Relaxed structures: I4/mmm VNi3(001) on I41/amd In2S3(001)

5 cells of VNi3(001) on 1 of In2S3(001), with [2-10] along [010]; the film is strained by −1.9% and −1.9% in the plane and +1.9% along its normal. The learned potential PET-MAD placed the film on the substrate, for up to three pairs of terminations. DFT then relaxed up to 6 Å on each side of the interface, with the rest of the substrate held and the rest of the film rigid, and the same atoms of each slab alone.

The interface (24 In, 60 Ni, 36 S and 20 V atoms), relaxed in r2SCAN+rVV10:
140
Lattice="7.6427 0 0 0 7.6427 0 0 0 50.4" pbc="T T F"
S 2.119 3.824 6.787
S 5.523 3.818 6.79
S 5.576 0 7.227
S 2.061 7.64 7.226
In 3.82 5.731 7.35
In 3.817 1.911 7.353
In -0.001 3.821 8.119
In 1.831 0 9.765
In 5.814 0.002 9.764
S 0.002 1.899 9.771
S 7.642 5.744 9.769
S 3.823 1.803 9.877
S 3.821 5.841 9.876
In 3.821 3.821 11.256
S 1.841 0 12.324
S 5.802 0 12.324
In 0 1.763 12.457
In 0 5.88 12.457
S 1.741 3.821 12.6
S 5.902 3.821 12.6
S 0 2.08 15.077
S 0 5.562 15.077
In 2.058 3.821 15.22
In 5.584 3.821 15.22
S 3.821 1.98 15.353
S 3.821 5.662 15.353
In 0 0 16.422
S 1.961 0 17.929
S 5.682 0 17.929
In 3.821 1.911 17.9
S 1.961 3.821 17.87
S 5.682 3.821 17.87
In 3.821 5.732 17.9
In 0 3.821 19.378
S 3.821 1.841 20.446
S 3.821 5.802 20.446
In 2.058 0 20.579
In 5.584 0 20.579
S 0 1.741 20.722
S 0 5.902 20.722
S 1.741 0 23.2
S 5.902 0 23.2
In 0 2.058 23.342
In 0 5.584 23.342
S 1.841 3.821 23.475
S 5.802 3.821 23.475
In 3.8 0.069 24.581
In 1.916 3.807 25.913
S 0.074 1.98 26.01
In 5.739 3.809 26.015
S 0.05 5.643 26.061
S 3.765 1.937 26.206
S 3.808 5.715 26.184
In 0.867 0.06 27.531
In 3.54 7.016 28.515
In 5.356 3.414 28.758
S 6.516 1.083 29.145
S 1.667 4.976 29.573
S 6.473 5.801 29.57
S 2.784 2.041 29.656
Ni 7.546 4.338 30.902
Ni 5.996 7.455 30.942
V 3.698 0.487 31.14
V 6.763 2.097 31.125
Ni 4.433 2.82 31.083
Ni 3.022 5.874 31.052
V 0.684 6.647 31.088
Ni 1.382 1.267 31.169
V 5.197 5.06 31.24
V 2.161 3.564 31.278
Ni 7.517 0.533 32.908
Ni 5.245 1.279 32.896
Ni 0.622 2.842 32.93
Ni 5.979 3.588 32.942
Ni 1.376 5.143 32.941
Ni 6.761 5.89 32.908
Ni 4.468 6.632 32.922
Ni 2.176 7.388 32.925
Ni 2.95 2.028 32.987
Ni 3.666 4.341 32.974
Ni 3.708 0.511 34.747
V 1.399 1.289 34.749
Ni 6.751 2.048 34.74
Ni 2.15 3.583 34.748
Ni 5.221 5.118 34.744
Ni 0.629 6.655 34.745
V 4.466 2.812 34.758
V 7.506 4.359 34.755
V 2.921 5.879 34.768
V 5.987 7.404 34.751
Ni 7.513 0.526 36.556
Ni 5.221 1.29 36.556
Ni 2.928 2.055 36.556
Ni 0.635 2.819 36.556
Ni 5.985 3.583 36.556
Ni 3.692 4.347 36.556
Ni 1.399 5.112 36.556
Ni 6.749 5.876 36.556
Ni 4.456 6.64 36.556
Ni 2.163 7.404 36.556
V 3.692 0.526 38.368
Ni 1.399 1.29 38.368
V 6.749 2.055 38.368
Ni 4.456 2.819 38.368
V 2.163 3.583 38.368
Ni 7.513 4.347 38.368
V 5.221 5.112 38.368
Ni 2.928 5.876 38.368
V 0.635 6.64 38.368
Ni 5.985 7.404 38.368
Ni 7.514 0.526 40.155
Ni 5.221 1.291 40.155
Ni 2.928 2.055 40.155
Ni 0.635 2.819 40.155
Ni 5.985 3.583 40.155
Ni 3.692 4.348 40.155
Ni 1.399 5.112 40.155
Ni 6.749 5.876 40.155
Ni 4.456 6.64 40.155
Ni 2.164 7.405 40.155
Ni 3.692 0.527 41.968
V 1.4 1.291 41.977
Ni 6.749 2.056 41.968
V 4.457 2.819 41.977
Ni 2.164 3.584 41.968
V 7.514 4.348 41.977
Ni 5.221 5.113 41.968
V 2.929 5.876 41.977
Ni 0.635 6.641 41.968
V 5.986 7.405 41.977
Ni 7.515 0.526 43.666
Ni 5.223 1.29 43.666
Ni 2.929 2.055 43.666
Ni 0.637 2.818 43.666
Ni 5.987 3.584 43.666
Ni 3.694 4.347 43.666
Ni 1.401 5.112 43.666
Ni 6.751 5.875 43.666
Ni 4.458 6.641 43.666
Ni 2.166 7.404 43.666

The strained slab of I4/mmm VNi3(001) alone (60 Ni and 20 V atoms), relaxed in r2SCAN+rVV10:
80
Lattice="7.6427 0 0 0 7.6427 0 0 0 25.6" pbc="T T F"
V 3.679 0.531 6.487
V 6.735 2.06 6.487
V 2.15 3.588 6.487
V 5.207 5.117 6.487
V 0.622 6.645 6.487
Ni 1.385 1.295 6.607
Ni 4.442 2.824 6.607
Ni 7.5 4.353 6.607
Ni 2.913 5.881 6.607
Ni 5.971 7.41 6.607
Ni 7.5 0.531 8.329
Ni 5.207 1.296 8.329
Ni 2.914 2.06 8.329
Ni 0.621 2.824 8.329
Ni 5.971 3.589 8.329
Ni 3.678 4.353 8.329
Ni 1.385 5.117 8.329
Ni 6.735 5.881 8.329
Ni 4.442 6.646 8.328
Ni 2.15 7.41 8.329
Ni 3.678 0.531 10.132
Ni 6.735 2.06 10.132
Ni 2.15 3.588 10.132
Ni 5.207 5.117 10.132
Ni 0.621 6.646 10.132
V 1.385 1.295 10.166
V 4.442 2.824 10.166
V 7.499 4.353 10.166
V 2.914 5.881 10.166
V 5.971 7.41 10.166
Ni 7.499 0.531 11.956
Ni 5.207 1.295 11.956
Ni 2.914 2.06 11.956
Ni 0.621 2.824 11.956
Ni 5.971 3.588 11.956
Ni 3.678 4.353 11.956
Ni 1.385 5.117 11.956
Ni 6.735 5.881 11.956
Ni 4.442 6.645 11.956
Ni 2.149 7.41 11.956
V 3.678 0.531 13.768
Ni 1.385 1.295 13.768
V 6.735 2.06 13.768
Ni 4.442 2.824 13.768
V 2.149 3.588 13.768
Ni 7.499 4.353 13.768
V 5.207 5.117 13.768
Ni 2.914 5.881 13.768
V 0.621 6.645 13.768
Ni 5.971 7.41 13.768
Ni 7.5 0.531 15.555
Ni 5.207 1.296 15.555
Ni 2.914 2.06 15.555
Ni 0.621 2.825 15.555
Ni 5.971 3.588 15.555
Ni 3.678 4.353 15.555
Ni 1.385 5.117 15.555
Ni 6.735 5.882 15.555
Ni 4.442 6.646 15.555
Ni 2.15 7.41 15.555
Ni 3.678 0.532 17.368
V 1.386 1.296 17.377
Ni 6.735 2.061 17.368
V 4.443 2.824 17.377
Ni 2.15 3.589 17.368
V 7.5 4.353 17.377
Ni 5.207 5.118 17.368
V 2.915 5.881 17.377
Ni 0.621 6.646 17.368
V 5.972 7.41 17.377
Ni 7.501 0.532 19.066
Ni 5.209 1.295 19.066
Ni 2.915 2.06 19.066
Ni 0.623 2.824 19.066
Ni 5.973 3.589 19.066
Ni 3.68 4.352 19.066
Ni 1.387 5.117 19.066
Ni 6.737 5.881 19.066
Ni 4.444 6.646 19.066
Ni 2.152 7.409 19.066

The interface (24 In, 60 Ni, 36 S and 20 V atoms), relaxed in r2SCAN+rVV10:
140
Lattice="7.6427 0 0 0 7.6427 0 0 0 50.4" pbc="T T F"
S 2.119 3.824 6.859
S 5.523 3.818 6.862
S 5.576 0 7.298
S 2.061 7.64 7.298
In 3.817 1.911 7.424
In 3.82 5.731 7.421
In -0.001 3.821 8.191
In 1.831 0 9.836
In 5.814 0.002 9.836
S 0.002 1.899 9.842
S 7.642 5.744 9.841
S 3.823 1.803 9.948
S 3.821 5.841 9.948
In 3.821 3.821 11.327
S 1.841 0 12.396
S 5.802 0 12.396
In 0 1.763 12.528
In 0 5.88 12.528
S 1.741 3.821 12.671
S 5.902 3.821 12.671
S 0 2.08 15.149
S 0 5.562 15.149
In 2.058 3.821 15.292
In 5.584 3.821 15.292
S 3.821 1.98 15.425
S 3.821 5.662 15.425
In 0 0 16.493
S 1.961 3.821 17.942
S 5.682 3.821 17.942
S 1.961 0 18.001
S 5.682 0 18.001
In 3.821 1.911 17.971
In 3.821 5.732 17.971
In 0 3.821 19.449
S 3.821 1.841 20.518
S 3.821 5.802 20.518
In 2.058 0 20.65
In 5.584 0 20.65
S 0 1.741 20.793
S 0 5.902 20.793
S 1.741 0 23.271
S 5.902 0 23.271
In 0 2.058 23.414
In 0 5.584 23.414
S 1.841 3.821 23.546
S 5.802 3.821 23.546
In 3.815 7.603 24.673
S 7.635 1.999 26.065
In 5.686 3.806 26.062
In 1.86 3.868 26.078
S 7.595 5.657 26.067
S 3.731 1.994 26.19
S 3.797 5.663 26.327
In 0.049 0.008 27.542
S 5.732 3.63 28.651
In 3.693 1.921 28.774
In 4.17 5.648 28.946
S 2.046 7.525 28.922
S 5.779 0.139 29.091
S 1.393 3.996 29.54
Ni 2.179 2.465 30.911
Ni 7.498 3.223 30.9
Ni 5.234 4.009 30.915
Ni 0.587 5.553 30.945
Ni 5.923 6.361 30.937
Ni 1.348 0.187 30.979
Ni 6.694 0.967 31
Ni 2.897 4.777 30.963
Ni 4.465 1.747 31.145
Ni 3.622 7.117 31.058
Ni 2.864 0.982 32.734
V 0.593 1.715 32.743
Ni 6.008 2.525 32.717
Ni 1.381 4.005 32.707
V 6.722 4.798 32.715
Ni 4.426 5.52 32.678
Ni 7.499 7.06 32.695
V 5.209 0.179 32.782
V 3.685 3.252 32.767
V 2.126 6.324 32.755
Ni 5.201 4.025 34.549
Ni 2.901 4.786 34.544
Ni 0.609 5.54 34.545
Ni 5.964 6.305 34.549
Ni 3.668 7.073 34.546
Ni 1.372 0.194 34.557
Ni 6.731 0.961 34.555
Ni 4.437 1.729 34.551
Ni 2.138 2.494 34.556
Ni 7.495 3.259 34.556
Ni 5.197 0.198 36.358
V 2.905 0.962 36.358
Ni 0.612 1.726 36.358
V 5.962 2.491 36.358
Ni 3.669 3.255 36.358
V 1.376 4.019 36.358
Ni 6.726 4.784 36.358
V 4.433 5.548 36.358
Ni 2.14 6.312 36.358
V 7.49 7.076 36.358
Ni 1.376 0.198 38.17
Ni 6.726 0.962 38.17
Ni 4.433 1.726 38.17
Ni 2.14 2.491 38.17
Ni 7.49 3.255 38.17
Ni 5.197 4.019 38.17
Ni 2.905 4.784 38.17
Ni 0.612 5.548 38.17
Ni 5.962 6.312 38.17
Ni 3.669 7.076 38.17
V 5.197 0.198 39.961
Ni 2.907 0.963 39.97
V 0.611 1.726 39.961
Ni 5.964 2.492 39.97
V 3.668 3.255 39.961
Ni 1.378 4.021 39.97
V 6.725 4.783 39.961
Ni 4.435 5.549 39.97
V 2.14 6.312 39.961
Ni 7.492 7.078 39.97
Ni 1.378 0.198 41.783
Ni 6.727 0.962 41.783
Ni 4.435 1.726 41.783
Ni 2.142 2.491 41.783
Ni 7.492 3.255 41.783
Ni 5.199 4.019 41.783
Ni 2.906 4.783 41.783
Ni 0.613 5.548 41.783
Ni 5.963 6.312 41.783
Ni 3.67 7.077 41.783
Ni 5.199 0.199 43.526
Ni 0.613 1.727 43.526
Ni 3.67 3.256 43.526
Ni 6.728 4.784 43.526
Ni 2.142 6.313 43.526
V 2.907 0.963 43.591
V 5.964 2.491 43.591
V 1.379 4.02 43.591
V 4.436 5.549 43.591
V 7.493 7.077 43.591

The strained slab of I4/mmm VNi3(001) alone (60 Ni and 20 V atoms), relaxed in r2SCAN+rVV10:
80
Lattice="7.6427 0 0 0 7.6427 0 0 0 25.6" pbc="T T F"
Ni 1.344 0.205 6.509
Ni 6.694 0.97 6.509
Ni 4.401 1.734 6.509
Ni 2.108 2.498 6.509
Ni 7.458 3.262 6.509
Ni 5.165 4.027 6.509
Ni 2.873 4.791 6.509
Ni 0.58 5.555 6.509
Ni 5.93 6.319 6.509
Ni 3.637 7.084 6.509
V 5.165 0.205 8.228
Ni 2.873 0.97 8.174
V 0.58 1.734 8.228
Ni 5.93 2.498 8.174
V 3.637 3.262 8.228
Ni 1.344 4.027 8.174
V 6.694 4.791 8.228
Ni 4.401 5.555 8.174
V 2.108 6.319 8.228
Ni 7.458 7.084 8.174
Ni 1.344 0.205 10.03
Ni 6.694 0.97 10.03
Ni 4.401 1.734 10.03
Ni 2.108 2.498 10.03
Ni 7.458 3.262 10.03
Ni 5.165 4.027 10.03
Ni 2.873 4.791 10.03
Ni 0.58 5.555 10.03
Ni 5.93 6.319 10.03
Ni 3.637 7.084 10.03
Ni 5.165 0.205 11.832
V 2.872 0.969 11.832
Ni 0.58 1.734 11.832
V 5.929 2.498 11.832
Ni 3.637 3.262 11.832
V 1.344 4.027 11.832
Ni 6.694 4.791 11.832
V 4.401 5.555 11.832
Ni 2.108 6.319 11.832
V 7.458 7.084 11.832
Ni 1.344 0.205 13.644
Ni 6.694 0.969 13.644
Ni 4.401 1.734 13.644
Ni 2.108 2.498 13.644
Ni 7.458 3.262 13.644
Ni 5.165 4.027 13.644
Ni 2.872 4.791 13.644
Ni 0.58 5.555 13.644
Ni 5.929 6.319 13.644
Ni 3.637 7.084 13.644
V 5.165 0.205 15.435
Ni 2.875 0.971 15.444
V 0.579 1.733 15.435
Ni 5.932 2.499 15.444
V 3.636 3.262 15.435
Ni 1.346 4.028 15.444
V 6.693 4.79 15.435
Ni 4.403 5.556 15.444
V 2.107 6.319 15.435
Ni 7.46 7.085 15.444
Ni 1.345 0.205 17.257
Ni 6.695 0.97 17.258
Ni 4.403 1.733 17.257
Ni 2.109 2.498 17.258
Ni 7.46 3.262 17.257
Ni 5.166 4.027 17.258
Ni 2.874 4.79 17.257
Ni 0.581 5.555 17.258
Ni 5.931 6.319 17.257
Ni 3.638 7.084 17.258
Ni 5.167 0.206 19.001
Ni 0.581 1.734 19.001
Ni 3.638 3.263 19.001
Ni 6.695 4.792 19.001
Ni 2.11 6.32 19.001
V 2.875 0.97 19.066
V 5.932 2.499 19.066
V 1.346 4.027 19.066
V 4.404 5.556 19.066
V 7.461 7.084 19.066
